Relaxed structures: amorphous Ti64Y21Si15

A learned potential made each cell by melting and quenching, and DFT then relaxed it at 0 K.

A cell of the glass, with its volume free (Si15Ti62Y20), relaxed in r2SCAN:
97
Lattice="12.4176 0 0 0 12.4176 0 0 0 12.4176" pbc="T T T"
Ti 1.874 3.499 0.012
Y 5.244 4.057 0.1
Ti 8.624 3.157 0.364
Ti 3.563 1.353 0.484
Si 8.93 0.367 0.646
Ti 2.791 5.973 1.129
Ti 2.213 11.496 1.076
Y 7.402 6.308 1.163
Ti 1.359 8.682 1.417
Y 7.386 10.068 1.617
Y 4.474 8.195 1.728
Ti 0.906 1.613 1.817
Y 10.313 7.953 1.822
Y 6.192 1 2.046
Ti 10.167 4.743 1.96
Ti 0.568 4.456 2.14
Y 11.642 10.962 2.144
Ti 10.384 1.994 2.382
Ti 3.137 3.368 2.608
Ti 4.404 11.027 2.579
Si 5 5.333 2.724
Si 3.137 0.756 3
Ti 8.96 12.001 3.11
Y 7.666 3.712 3.371
Y 0.308 7.07 4.011
Si 6.61 11.308 4.145
Y 1.765 10.586 4.243
Ti 3.335 6.594 4.284
Ti 8.501 9.479 4.367
Si 9.741 6.829 4.527
Si 1.709 4.54 4.636
Y 6.734 6.984 4.56
Ti 10.838 0.065 4.71
Ti 4.799 9.46 4.734
Y 11.146 3.975 4.811
Ti 11.035 9.539 4.88
Y 1.25 1.616 5.01
Y 4.664 4.02 5.338
Y 4.494 0.255 5.57
Y 7.831 1.182 5.644
Si 2.622 8.557 6.077
Ti 6.719 9.891 6.528
Ti 12.189 11.389 6.632
Ti 1.483 6.312 6.682
Ti 9.125 8.287 6.716
Ti 9.332 10.963 6.673
Ti 4.666 7.155 6.766
Ti 11.097 6.318 6.898
Y 7.967 4.86 7.052
Ti 0.127 8.68 7.076
Si 3.2 2.44 7.179
Ti 0.725 3.796 7.159
Y 10.657 1.432 7.49
Ti 4.392 10.07 7.557
Ti 1.963 11.002 7.57
Ti 3.158 4.971 8.019
Si 6.949 7.422 7.951
Ti 5.604 2.742 8.05
Ti 7.173 12.315 8.316
Ti 1.331 1.313 8.362
Si 8.111 2.305 8.525
Ti 2.699 7.966 8.594
Ti 4.111 0.423 8.659
Ti 10.673 9.309 9.047
Ti 9.557 6.904 9.069
Ti 7.869 9.51 9.142
Ti 5.314 5.39 9.218
Ti 0.141 6.776 9.235
Y 10.429 4.149 9.258
Si 9.478 11.593 9.269
Si 0.839 9.351 9.54
Ti 4.957 8.318 9.563
Ti 12.096 11.754 9.566
Ti 3.432 2.898 9.846
Si 5.627 10.868 9.75
Ti 0.871 4.021 9.893
Ti 3.019 10.642 9.986
Si 11.911 1.834 10.165
Ti 7.538 4.077 10.22
Ti 7.298 6.645 10.514
Ti 9.406 1.341 10.642
Ti 2.646 5.826 10.579
Y 6.094 1.388 10.817
Ti 1.769 0.815 11.042
Ti 7.597 11.465 11.239
Ti 9.085 8.307 11.376
Ti 11.793 8.326 11.53
Ti 2.523 8.368 11.499
Si 4.823 6.77 11.627
Ti 6.367 9.035 11.599
Ti 10.15 10.71 11.684
Ti 9.843 5.665 11.837
Ti 0.543 10.626 11.845
Ti 0.298 5.84 12.152
Ti 4.668 11.097 12.261
Ti 11.531 0.571 12.406
Ti 11.468 3.284 12.364

A cell of the glass, with its volume free (Si15Ti66Y22), relaxed in r2SCAN:
103
Lattice="12.6996 0 0 0 12.6996 0 0 0 12.6996" pbc="T T T"
Y 1.916 4.674 0.011
Ti 5.825 8.14 0.384
Ti 8.5 0.656 0.481
Si 3.298 7.25 0.545
Ti 10.873 8.28 0.513
Y 3.789 10.215 0.524
Ti 7.289 10.938 0.593
Ti 1.879 12.573 0.611
Ti 0.956 8.396 0.806
Ti 10.035 11.015 0.819
Ti 10.402 2.717 0.914
Si 4.388 3.517 1.164
Ti 11.933 0.304 1.482
Y 8.244 6.204 1.527
Y 11.634 5.516 1.605
Y 5.485 0.533 1.832
Ti 5.055 5.893 1.79
Ti 0.142 10.681 1.78
Ti 2.629 1.771 2.174
Ti 0.087 2.61 2.408
Si 7.993 2.048 2.555
Ti 8.951 9.186 2.569
Ti 1.684 6.608 2.701
Ti 6.202 9.626 2.844
Ti 3.918 8.303 3.037
Ti 11.865 8.394 2.992
Ti 3.256 11.446 3.024
Ti 8.223 11.835 3.033
Ti 2.736 4.264 3.134
Ti 10.311 1.278 3.448
Ti 1.456 9.214 3.589
Ti 10.882 11.193 3.558
Ti 1.009 12.66 3.58
Y 5.627 3.46 3.764
Ti 6.917 7.077 3.944
Ti 9.934 6.994 4.152
Y 8.968 4.231 4.271
Si 4.44 6.029 4.26
Si 1.64 2.341 4.605
Y 12.484 4.543 4.728
Ti 3.819 1.03 4.816
Ti 5.513 11.432 4.896
Ti 7.783 9.89 5.154
Ti 2.462 7.168 5.307
Ti 3.1 10.32 5.363
Ti 0.114 10.797 5.442
Ti 12.205 0.898 5.452
Y 7.346 1.227 5.48
Ti 12.433 7.449 5.524
Ti 10.454 9.3 5.53
Ti 5.159 8.37 5.554
Ti 2.994 4.318 5.915
Ti 9.917 11.968 6.068
Ti 10.428 2.283 6.336
Ti 8.456 7.375 6.402
Ti 1.919 12.56 6.388
Si 4.891 2.625 6.738
Y 6.093 5.366 6.67
Ti 10.462 5.43 6.788
Ti 0.844 2.78 7.067
Ti 1.497 8.92 7.13
Ti 4.591 12.584 7.295
Ti 6.932 11.437 7.404
Ti 8.567 3.482 7.558
Si 3.58 6.975 7.611
Si 6.741 8.839 7.59
Ti 4.243 9.712 7.807
Ti 10.975 7.786 7.921
Ti 9.153 9.836 7.872
Si 8.89 0.781 7.974
Ti 11.841 10.331 7.956
Y 0.807 5.894 8.12
Ti 2.845 1.52 8.336
Si 11.507 3.57 8.299
Y 11.941 0.585 8.702
Ti 1.769 10.992 8.706
Y 3.868 4.402 9.081
Ti 8.389 7.426 9.121
Y 6.426 1.711 9.199
Ti 5.616 7.045 9.222
Ti 10.496 5.601 9.508
Si 0.346 8.655 9.49
Ti 7.215 4.859 9.685
Ti 0.911 3.183 9.86
Y 6.421 9.765 10.302
Y 4.113 11.884 10.301
Y 9.681 2.658 10.436
Y 3.015 8.138 10.404
Ti 10.479 8.624 10.413
Y 8.984 11.713 10.385
Si 1.562 0.524 10.488
Ti 12.463 6.815 11.253
Ti 7.282 6.661 11.436
Y 12.617 10.908 11.397
Y 3.796 2.038 11.563
Si 11.853 4.252 11.589
Si 6.425 0.216 11.711
Ti 4.899 5.512 11.738
Ti 9.913 5.94 11.8
Si 10.773 0.517 11.918
Ti 0.205 1.929 12.225
Ti 8.481 8.809 12.421
Y 7.051 3.357 12.685

A cell of the glass, with its volume free (Si15Ti62Y20), relaxed in r2SCAN:
97
Lattice="12.3994 0 0 0 12.3994 0 0 0 12.3994" pbc="T T T"
Ti 4.933 11.097 0.146
Ti 1.079 7.695 0.28
Ti 7.595 11.301 0.466
Y 8.796 6.179 0.557
Ti 5.839 1.21 0.673
Ti 3.027 5.75 0.698
Ti 5.647 6.566 1.002
Y 8.561 2.459 1.183
Ti 10.988 8.017 1.203
Ti 1.041 0.055 1.401
Ti 4.624 3.419 1.437
Si 8.498 9.053 1.394
Y 10.422 11.54 1.58
Ti 11.375 4.53 1.683
Y 1.667 3.307 2.006
Ti 3.245 10.523 2.029
Ti 5.775 9.337 2.198
Ti 0.59 9.709 2.243
Si 6.83 4.616 2.336
Ti 3.093 7.873 2.383
Ti 3.841 0.738 2.694
Ti 11.456 2.015 2.93
Ti 0.761 6.671 2.902
Ti 6.465 11.915 2.974
Ti 4.435 5.466 3.061
Si 10.515 6.26 3.31
Ti 6.266 2.189 3.52
Y 7.762 7.27 3.607
Ti 8.78 10.473 3.645
Si 1.866 11.65 3.814
Ti 8.884 0.849 3.884
Si 3.819 3.027 3.973
Ti 11.058 8.705 4.009
Ti 11.755 11.522 4.292
Y 9.019 3.912 4.364
Ti 1.479 1.722 4.532
Ti 12.063 4.262 4.533
Ti 1.642 9.104 4.738
Ti 4.201 10.847 4.709
Si 6.571 9.759 4.779
Y 4.396 7.844 5.066
Y 2.458 5.129 5.445
Si 0.236 7.005 5.48
Ti 11.333 1.609 5.609
Y 5.827 4.601 5.666
Ti 7.253 12.054 5.751
Si 7.293 2.209 5.929
Ti 8.957 9.518 6
Si 9.813 11.882 5.953
Y 4.444 1.243 6.203
Y 9.885 6.548 6.196
Y 1.771 11.802 6.793
Si 10.707 3.741 6.873
Y 11.768 9.423 6.956
Y 6.879 7.756 7.081
Ti 3.332 9.421 7.356
Ti 1.939 7.395 7.508
Ti 9.215 1.472 7.562
Y 1.256 2.644 7.565
Ti 5.651 10.777 7.592
Ti 11.284 0.011 7.99
Ti 4.613 6.395 8.038
Ti 6.593 0.991 8.185
Ti 8.627 11.104 8.222
Y 8.12 4.289 8.303
Si 2.616 5.078 8.59
Y 12.086 5.687 8.556
Ti 9.399 8.342 8.708
Ti 4.933 3.649 8.92
Ti 11.142 2.709 9.296
Ti 1.206 9.644 9.353
Si 7.17 9.311 9.467
Ti 4.676 8.578 9.629
Si 10.922 10.388 9.608
Ti 4.29 1.088 9.695
Ti 3.586 11.028 9.683
Ti 6.983 6.782 10.035
Si 9.715 6.248 10.168
Y 0.865 0.271 10.323
Ti 2.165 7.179 10.256
Ti 6.394 11.635 10.375
Ti 6.894 2.064 10.528
Ti 11.639 8.034 10.586
Y 9.605 0.415 10.719
Ti 4.485 5.849 10.777
Y 1.743 3.674 10.918
Ti 9.498 3.821 11.133
Si 4.507 3.04 11.334
Ti 9.202 9.335 11.29
Ti 6.679 4.376 11.775
Ti 11.787 5.56 11.779
Ti 6.555 8.856 11.975
Ti 2.047 10.352 11.98
Ti 11.858 10.38 12.011
Ti 3.206 0.896 12.319
Ti 3.876 8.321 12.276
Ti 11.635 2.309 12.393

A cell of the glass, with its volume free (Si15Ti66Y22), relaxed in r2SCAN:
103
Lattice="12.7074 0 0 0 12.7074 0 0 0 12.7074" pbc="T T T"
Si 10.476 6.962 0.024
Ti 12.024 2.135 0.124
Ti 4.877 4.169 0.137
Ti 4.028 9.32 0.322
Ti 1.845 3.274 0.429
Ti 12.216 5.045 0.621
Ti 0.184 7.94 0.79
Y 9.023 9.34 0.814
Y 8.574 0.124 1.359
Ti 6.564 2.301 1.504
Ti 6.034 7.691 1.501
Si 6.262 10.297 1.517
Ti 4.129 12.004 1.739
Y 1.211 0.507 1.767
Y 9.639 3.981 2.022
Si 8.437 6.788 1.99
Ti 2.047 10.222 2.009
Ti 2.595 7.743 2.083
Ti 6.566 4.976 2.185
Ti 4.086 5.66 2.24
Y 11.746 10.602 2.212
Si 12.692 3.109 2.402
Ti 1.391 5.345 2.546
Ti 10.823 7.219 2.802
Y 3.908 2.387 2.872
Ti 4.439 9.626 3.309
Si 9.413 11.434 3.708
Ti 0.212 7.88 3.8
Y 7.773 9.121 3.853
Y 6.148 12.187 4.02
Y 11.133 1.108 4.128
Ti 2.712 11.922 4.093
Ti 11.983 4.775 4.248
Ti 5.324 7.203 4.179
Ti 2.598 6.693 4.439
Ti 1.516 3.218 4.522
Y 7.535 2.387 4.64
Y 8.469 5.923 4.658
Ti 2.305 9.273 4.888
Ti 10.693 9.39 4.991
Y 4.669 4.617 5.189
Ti 0.216 10.904 5.216
Si 10.07 3.558 5.404
Si 11.075 6.835 5.462
Si 0.998 0.763 5.611
Ti 1.128 5.446 6.207
Y 3.64 1.971 6.483
Ti 0.259 8.217 6.511
Y 8.69 11.647 6.522
Ti 12.43 2.83 6.63
Y 5.759 9.656 6.566
Si 6.214 6.779 6.675
Si 5.715 12.521 6.95
Y 2.764 11.398 6.977
Ti 11.608 0.162 7.247
Ti 9.566 1.824 7.235
Y 7.714 4.478 7.314
Y 3.415 7.389 7.335
Y 8.979 8.003 7.295
Si 11.502 10.212 7.359
Ti 6.769 1.893 7.967
Y 11.066 5.194 8.019
Ti 1.245 1.213 8.388
Ti 1.712 4.072 8.447
Ti 4.639 4.617 8.378
Si 0.857 6.703 8.576
Ti 1.061 9.437 8.802
Ti 11.498 8.205 9.012
Ti 7.018 12.037 9.218
Ti 6.339 7.039 9.334
Si 7.382 9.454 9.264
Y 4.336 0.843 9.424
Ti 9.845 10.355 9.368
Ti 11.557 1.956 9.486
Ti 9.568 0.282 9.586
Ti 12.265 11.686 9.643
Ti 8.651 2.873 9.708
Y 4.332 9.688 9.823
Si 2.094 11.719 9.756
Si 8.324 5.495 9.88
Ti 2.948 6.07 10.077
Ti 6.041 4.09 10.158
Ti 9.253 7.853 10.458
Ti 3.219 3.364 10.641
Ti 0.354 3.824 10.891
Ti 12.552 6.574 11.002
Ti 1.291 1.142 11.164
Ti 10.357 4.773 11.24
Ti 6.956 1.437 11.253
Ti 1.74 8.478 11.333
Ti 8.426 11.363 11.365
Ti 11.537 9.409 11.521
Ti 6.574 8.951 11.731
Ti 9.743 2.046 11.8
Ti 4.91 6.8 11.806
Ti 3.362 11.884 11.947
Ti 11.084 12.251 11.957
Ti 0.877 11.078 12.118
Ti 7.708 6.476 12.219
Ti 5.958 11.936 12.212
Ti 7.673 3.831 12.264
Ti 4.41 1.581 12.638
Ti 2.149 5.984 12.614

A cell of the glass, with its volume free (Si15Ti62Y20), relaxed in r2SCAN:
97
Lattice="12.3821 0 0 0 12.3821 0 0 0 12.3821" pbc="T T T"
Ti 1.206 2.766 0.049
Si 3.569 4.085 0.083
Ti 10.186 11.548 0.087
Ti 11.384 4.583 0.202
Ti 7.161 5.849 0.351
Si 11.875 7.384 0.356
Ti 12.338 10.202 0.698
Si 5.372 11.737 0.676
Ti 11.044 1.851 0.771
Si 8.67 3.66 0.937
Si 7.764 8.247 0.976
Ti 5.431 9.121 1.023
Ti 4.484 6.436 1.298
Ti 6.56 1.733 1.365
Si 0.686 0.393 1.537
Ti 10.142 9.078 1.498
Ti 9.646 6.383 1.56
Y 2.681 10.531 1.664
Ti 7.853 11.88 1.788
Y 3.416 1.546 1.963
Ti 5.338 4.16 2.036
Ti 2.155 7.25 2.115
Ti 2.517 4.532 2.421
Ti 0.328 2.84 2.648
Ti 12.189 5.735 2.566
Ti 0.185 8.505 2.734
Ti 9.099 1.622 2.76
Ti 10.154 4.178 3.09
Si 4.417 8.373 3.318
Y 6.947 6.843 3.354
Y 11.165 11.238 3.409
Ti 7.491 3.895 3.456
Y 4.969 11.227 3.626
Y 7.923 9.789 3.729
Ti 6.688 1.254 4.078
Ti 4.119 5.872 4.18
Ti 4.412 3.011 4.256
Y 1.942 0.237 4.619
Ti 1.412 6.067 4.628
Ti 11.427 1.617 4.674
Y 10.54 7.509 4.668
Ti 1.635 3.212 5.094
Ti 9.191 2.847 5.232
Ti 8.977 0.184 5.27
Ti 11.615 4.404 5.336
Y 2.299 9.056 5.334
Ti 8.728 5.266 5.795
Ti 5.412 8.646 5.888
Si 7.878 7.675 5.972
Si 6.528 11.206 5.965
Ti 6.513 3.099 6.075
Ti 4.719 1.14 6.265
Ti 6.022 5.791 6.283
Si 3.255 6.569 6.652
Ti 3.713 3.907 6.76
Y 9.06 10.013 7.013
Y 11.989 11.644 7.142
Ti 12.232 2.501 7.157
Ti 4.046 10.868 7.201
Ti 1.144 4.771 7.302
Y 0.005 7.661 7.499
Ti 7.236 0.747 7.581
Ti 9.663 2.026 7.616
Ti 10.728 4.688 8.003
Y 2.315 1.235 8.154
Ti 7.832 4.303 8.176
Ti 6.689 7.782 8.295
Ti 3.977 8.346 8.405
Ti 9.224 6.828 8.457
Ti 5.473 2.759 8.601
Ti 4.897 5.59 8.622
Si 1.819 9.948 8.592
Ti 6.493 10.537 8.731
Si 4.934 0.246 8.817
Ti 2.153 6.35 9.215
Ti 8.886 11.855 9.561
Si 8.14 2.097 9.698
Si 8.455 9.211 9.664
Ti 3.11 3.965 9.887
Ti 0.323 4.015 10.035
Y 11.123 1.528 10.12
Si 7.28 5.944 10.132
Y 11.297 9.543 10.122
Ti 11.535 6.304 10.286
Ti 9.368 4.432 10.627
Y 4.231 10.48 10.603
Ti 6.586 0.327 10.804
Ti 4.213 6.412 10.975
Ti 6.38 8.169 10.999
Y 1.075 11.992 11.046
Y 3.939 1.37 11.307
Y 6.2 3.607 11.301
Y 1.946 8.487 11.432
Ti 9.268 7.47 11.455
Ti 7.708 10.378 11.858
Ti 1.506 5.577 11.965
Ti 8.658 1.291 12.163

A cell of the glass, with its volume free (Si15Ti66Y22), relaxed in r2SCAN:
103
Lattice="12.7017 0 0 0 12.7017 0 0 0 12.7017" pbc="T T T"
Ti 10.83 3.694 0.059
Ti 8.32 11.57 0.113
Ti 1.228 7.564 0.284
Ti 3.925 7.59 0.449
Ti 0.514 11.329 0.514
Ti 10.759 10.942 0.677
Ti 0.794 3.024 0.871
Ti 2.588 5.183 0.984
Ti 6.102 12.388 1.119
Y 8.951 6.018 1.27
Ti 11.342 0.978 1.429
Ti 4.939 9.768 1.361
Si 6.397 7.571 1.469
Ti 12.477 5.551 1.798
Ti 12.01 8.626 1.853
Y 8.042 2.222 1.956
Ti 1.425 0.443 2.089
Ti 2.272 9.65 2.129
Ti 3.073 2.727 2.305
Y 5.665 4.874 2.286
Ti 3.728 12.124 2.263
Ti 7.205 10.172 2.6
Si 5.324 1.748 2.694
Ti 10.67 3.494 2.738
Ti 9.723 9.351 2.726
Ti 9.152 12.201 2.68
Ti 1.521 7.223 3.083
Ti 4.274 7.591 3.078
Ti 11.812 11.438 3.105
Ti 0.804 3.747 3.474
Si 3.098 5.026 3.69
Ti 0.249 1.204 4.096
Ti 4.299 10.208 4.079
Y 10.733 6.48 4.152
Y 7.401 7.337 4.18
Ti 1.641 11.36 4.263
Ti 3.334 0.964 4.395
Ti 10.373 1.32 4.357
Y 6.455 0.141 4.736
Ti 4.767 3.248 4.853
Ti 9.12 10.696 4.872
Y 8.203 3.887 5.121
Ti 11.298 3.889 5.343
Y 11.859 9.154 5.357
Ti 2.306 8.993 5.488
Y 1.049 5.942 5.747
Ti 2.14 3.105 5.897
Y 4.448 6.475 5.928
Ti 11.88 12.076 5.969
Si 1.575 0.469 6.195
Si 9.169 8.374 6.248
Y 6.392 9.591 6.175
Ti 3.799 11.511 6.447
Ti 12.08 2.019 6.716
Si 6.306 2.39 6.744
Y 8.964 1.087 6.901
Ti 3.904 1.372 7.044
Ti 10.883 6.375 7.291
Ti 9.67 10.702 7.434
Ti 1.558 10.819 7.629
Ti 0.563 8.303 7.699
Si 9.986 3.875 7.781
Y 7.63 6.385 7.812
Ti 3.656 9.047 7.902
Ti 6.105 0.22 8.234
Si 11.239 0.087 8.367
Y 4.286 4.015 8.389
Ti 2.324 6.513 8.589
Y 0.227 4.223 8.658
Ti 10.156 8.318 8.695
Si 4.906 6.767 8.838
Ti 11.916 10.353 9.002
Y 1.343 1.03 9.069
Y 6.848 10.185 9.304
Y 7.556 2.886 9.423
Ti 3.802 11.363 9.463
Ti 8.958 0 9.631
Ti 10.756 2.176 9.763
Si 4.389 1.444 9.866
Ti 12.44 7.144 9.931
Ti 1.903 8.749 10.077
Y 9.835 5.482 10.328
Si 8.22 7.915 10.48
Si 1.231 11.238 10.511
Ti 9.609 10.244 10.64
Ti 4.687 8.611 10.679
Ti 6.596 0.179 10.979
Ti 3.115 6.179 11.032
Ti 11.509 12.401 11.001
Ti 2.618 3.309 11.219
Y 6.29 5.999 11.431
Ti 12.194 9.394 11.523
Ti 0.561 4.954 11.63
Ti 0.028 1.987 11.692
Si 5.159 10.981 11.683
Ti 9.318 1.34 11.995
Y 2.968 0.36 12.154
Si 8.14 3.816 12.196
Ti 2.804 9.965 12.205
Ti 6.999 9.266 12.344
Y 5.392 2.674 12.436
Si 11.486 6.715 12.436
Ti 9.687 8.532 12.599
